Relaxed crystal structures

ZrTa3N6 (P21/m), relaxed in PBEsol:
{"group": "P2_1/m", "cell": {"a": 8.511, "b": 3.069, "c": 8.682, "beta": 107.82}, "sites": [["Zr", "2e", 0.0501, 0.25, 0.1924], ["Ta", "2e", 0.1669, 0.25, 0.5813], ["Ta", "2e", 0.4329, 0.25, 0.3267], ["Ta", "2e", 0.6842, 0.25, 0.0146], ["N", "2e", 0.1279, 0.25, 0.9647], ["N", "2e", 0.398, 0.25, 0.5627], ["N", "2e", 0.477, 0.25, 0.1111], ["N", "2e", 0.7324, 0.25, 0.7668], ["N", "2e", 0.8003, 0.25, 0.255], ["N", "2e", 0.9199, 0.25, 0.5919]]}

CaCe2B2N4 (Immm), relaxed in r2SCAN:
{"group": "Immm", "cell": {"a": 3.553, "b": 6.211, "c": 10.428}, "sites": [["Ca", "2a", 0, 0, 0], ["Ce", "4j", 0.5, 0, 0.3028], ["B", "4h", 0, 0.1424, 0.5], ["N", "8l", 0, 0.2534, 0.3752]]}
